Relaxed structures: Ir(111) on BaWO4(101) (scheelite structure)

The metal film is strained to fit the substrate, and the learned potential PET-MAD placed it. DFT then relaxed the substrate's upper half and the film's two nearest planes, with the rest of the film rigid.

The substrate's slab alone (8 Ba, 32 O and 8 W atoms), relaxed in r2SCAN+rVV10:
48
Lattice="2.1203 5.199 0 -12.7478 5.199 0 0 0 29.2201" pbc="T T F"
O -7.277 4.12 5.5
O 0.157 4.12 5.5
Ba -4.735 4.893 5.621
Ba -10.049 10.092 5.621
O -2.626 3.437 5.849
O -7.94 8.636 5.849
O -10.112 6.441 6.377
O -2.678 6.441 6.377
W -1.026 3.404 6.611
W -6.34 8.603 6.611
O -0.538 1.693 6.879
O -5.852 6.892 6.879
O -5.365 3.645 7.792
O -10.678 8.844 7.792
W -4.781 1.962 7.989
W -10.095 7.161 7.989
O -8.493 4.262 8.184
O -1.059 4.262 8.184
O -3.159 2.045 8.727
O -8.473 7.244 8.727
O -11.164 6.19 9.04
O -3.73 6.19 9.04
Ba -1.073 0.438 9.259
Ba -6.387 5.637 9.259
Ba -10.029 4.102 10.472
Ba -2.595 4.102 10.472
O -5.26 3.572 10.755
O -10.574 8.771 10.755
O -0.517 2.498 11.036
O -5.831 7.697 11.036
O -7.946 5.473 11.587
O -0.512 5.473 11.587
W -11.644 7.778 11.783
W -4.21 7.778 11.783
O -11.047 6.098 11.97
O -3.613 6.098 11.97
O -3.134 2.85 12.878
O -8.448 8.049 12.878
W -2.661 1.138 13.157
W -7.975 6.337 13.157
O -6.324 3.281 13.402
O 1.11 3.281 13.402
O -1.06 1.097 13.915
O -6.374 6.296 13.915
Ba -11.694 4.843 14.132
Ba -4.259 4.843 14.132
O -9.158 5.635 14.275
O -1.724 5.635 14.275

The strained film alone (48 Ir atoms), relaxed in r2SCAN+rVV10:
48
Lattice="2.1203 5.199 0 -12.7478 5.199 0 0 0 29.2201" pbc="T T F"
Ir -3.459 2.055 16.666
Ir -0.804 2.489 16.666
Ir -7.708 3.788 16.666
Ir -5.054 4.222 16.666
Ir -2.399 4.655 16.666
Ir 0.256 5.088 16.666
Ir -11.958 5.521 16.666
Ir -9.303 5.955 16.666
Ir -6.648 6.388 16.666
Ir -3.993 6.821 16.666
Ir -10.897 8.121 16.666
Ir -8.243 8.554 16.666
Ir -2.016 1.47 18.832
Ir 0.639 1.903 18.832
Ir -6.265 3.203 18.832
Ir -3.61 3.636 18.832
Ir -0.956 4.069 18.832
Ir 1.699 4.503 18.832
Ir -10.514 4.936 18.832
Ir -7.86 5.369 18.832
Ir -5.205 5.802 18.832
Ir -2.55 6.236 18.832
Ir -9.454 7.536 18.832
Ir -6.8 7.969 18.832
Ir -0.575 0.881 21.001
Ir -4.824 2.614 21.001
Ir -2.169 3.047 21.001
Ir 0.485 3.481 21.001
Ir -9.073 4.347 21.001
Ir -6.419 4.78 21.001
Ir -3.764 5.214 21.001
Ir -1.109 5.647 21.001
Ir -10.668 6.513 21.001
Ir -8.013 6.947 21.001
Ir -5.358 7.38 21.001
Ir -9.608 9.113 21.001
Ir -3.408 2.036 23.215
Ir -0.753 2.47 23.215
Ir -7.657 3.769 23.215
Ir -5.002 4.203 23.215
Ir -2.348 4.636 23.215
Ir 0.307 5.069 23.215
Ir -11.906 5.502 23.215
Ir -9.252 5.936 23.215
Ir -6.597 6.369 23.215
Ir -3.942 6.802 23.215
Ir -10.846 8.102 23.215
Ir -8.191 8.535 23.215
